Relaxed structures: In0.5625Al0.375Ga0.0625P/In0.125Al0.875As0.75P0.25 on Al0.5625Ga0.4375As(001)

Each layer is strained to the substrate's lattice, and an alloy is one quasirandom cell.

Bulk In0.5625Al0.375Ga0.0625P, strained in its (001) plane (6 Al, 1 Ga, 9 In and 16 P atoms), relaxed in r2SCAN+rVV10:
32
Lattice="8.003 0 0 0 8.003 0 0 0 11.4489" pbc="T T T"
Al 4.018 0.053 0.691
In 7.981 0.057 0.69
In 4.022 3.941 0.69
In 7.979 3.937 0.689
P 2.108 0.015 2.058
P 5.89 0.111 2.15
P 1.997 3.997 2.174
P 6 3.892 2.265
In 2.032 1.968 3.633
Ga 5.964 1.966 3.627
In 2.038 6.044 3.638
In 5.967 6.037 3.634
P 7.902 1.888 4.987
P 4.098 1.999 5.1
P 0.001 6.109 5.128
P 4.004 6.002 5.241
Al 4.019 0.046 6.464
Al 7.985 0.049 6.457
In 7.987 3.95 6.466
Al 4.02 3.954 6.471
P 2.002 0.118 7.754
P 6.002 0.103 7.782
P 2.112 3.895 7.868
P 5.892 3.903 7.896
Al 2.033 1.97 9.241
Al 5.972 1.967 9.247
In 2.042 6.041 9.244
In 5.969 6.039 9.247
P 0 1.996 10.501
P 4.003 1.885 10.617
P 7.997 5.998 10.707
P 4.018 6.107 10.825

Bulk In0.125Al0.875As0.75P0.25, strained in its (001) plane (14 Al, 12 As, 2 In and 4 P atoms), relaxed in r2SCAN+rVV10:
32
Lattice="8.003 0 0 0 8.003 0 0 0 11.3377" pbc="T T T"
Al 4.018 4.014 0.607
In 4.016 7.993 0.604
Al 7.987 4.022 0.695
Al 7.988 7.983 0.684
As 2.027 4.11 2.025
As 5.977 4.01 2.113
As 1.927 7.895 2.116
As 6.075 7.997 2.205
In 1.994 2.022 3.554
Al 6.006 2.027 3.568
Al 2.04 5.981 3.594
Al 5.967 5.978 3.602
As 0.009 5.981 4.992
P 3.996 5.991 4.977
As 4.09 2.009 5.063
As 7.912 2.016 5.084
Al 3.973 4.057 6.402
Al 4.01 7.944 6.369
Al 7.992 7.981 6.428
Al 0.034 4.02 6.457
P 2.013 4.009 7.785
As 5.995 4.02 7.799
As 2.022 7.996 7.811
As 5.979 7.986 7.83
Al 5.968 2.021 9.212
Al 2.036 2.059 9.177
Al 2.028 5.946 9.183
Al 5.97 5.984 9.221
P 3.996 2.105 10.53
P 4.001 5.898 10.512
As 0.007 2.008 10.613
As 7.998 5.996 10.59

A superlattice of the two layers (27 Al, 19 As, 2 Ga, 19 In and 29 P atoms), relaxed in r2SCAN:
96
Lattice="8.003 0 0 0 8.003 0 0 0 34.1871" pbc="T T T"
In 4.047 4.047 0.719
Al 4.041 7.947 0.693
In 7.952 4.02 0.808
In 7.959 7.983 0.75
P 2.122 7.967 2.055
P 5.873 0.046 2.198
P 2.022 4.029 2.201
P 5.973 3.932 2.347
Ga 5.95 1.95 3.63
In 2.047 1.954 3.6
In 2.045 6.044 3.691
In 5.962 6.035 3.735
P 7.912 1.876 4.963
P 4.088 1.99 5.099
P 0.014 6.101 5.175
P 3.99 5.998 5.299
Al 4.013 0.052 6.473
Al 7.989 0.056 6.46
Al 4.014 3.937 6.482
In 7.991 3.924 6.471
P 2.003 0.122 7.746
P 5.999 0.108 7.767
P 2.113 3.889 7.872
P 5.89 3.897 7.893
Al 2.039 1.961 9.224
Al 5.964 1.959 9.23
In 2.05 6.047 9.228
In 5.961 6.045 9.228
P 0.001 1.976 10.446
P 4 1.87 10.596
P 7.998 6.014 10.669
P 4.017 6.117 10.822
In 7.987 3.925 12.04
Al 4.014 0.064 12.143
In 7.99 0.067 12.105
In 4.013 3.929 12.098
P 2.09 0.039 13.508
P 1.971 3.976 13.548
P 5.914 0.142 13.572
P 6.028 3.867 13.608
In 6.005 6.007 14.937
Ga 6.005 2.007 15.044
In 1.989 6.012 15.007
In 1.983 2.003 15.08
P 4.108 2.099 16.445
P 7.886 1.988 16.523
P 4.029 5.909 16.464
P 7.964 6.023 16.523
In 4.059 0.005 17.85
Al 4.049 4.008 17.825
Al 7.955 4.021 17.812
Al 7.945 7.99 17.842
As 2.001 4.095 19.15
As 6.003 4.016 19.304
As 1.903 7.906 19.252
As 6.103 7.994 19.429
In 1.977 2.025 20.697
Al 6.02 2.036 20.745
Al 2.026 5.978 20.711
Al 5.977 5.972 20.785
As 0.023 5.981 22.142
P 3.98 5.99 22.103
As 4.079 2.011 22.195
As 7.92 2.019 22.247
Al 3.967 4.059 23.523
Al 4.005 7.944 23.49
Al 0.041 4.024 23.594
Al 7.998 7.979 23.564
P 2.017 4.012 24.902
As 5.992 4.023 24.907
As 2.024 7.998 24.932
As 5.977 7.987 24.943
Al 5.97 2.026 26.312
Al 2.037 2.064 26.278
Al 2.029 5.945 26.284
Al 5.971 5.983 26.322
P 3.994 2.111 27.612
P 3.999 5.899 27.594
As 0.012 2.021 27.706
As 8.001 5.987 27.68
Al 4.015 4.019 29.014
In 4.005 7.996 29.004
Al 7.992 4.026 29.136
Al 7.999 7.985 29.082
As 5.957 4.015 30.517
As 2.048 4.122 30.453
As 1.927 7.892 30.52
As 6.075 8 30.563
Al 5.987 2.01 31.929
In 2.02 2.019 31.954
Al 2.066 5.998 32.016
Al 5.951 6.005 31.966
As 7.988 5.974 33.306
As 7.895 2.028 33.389
P 4.033 6.092 33.38
As 4.114 1.906 33.453
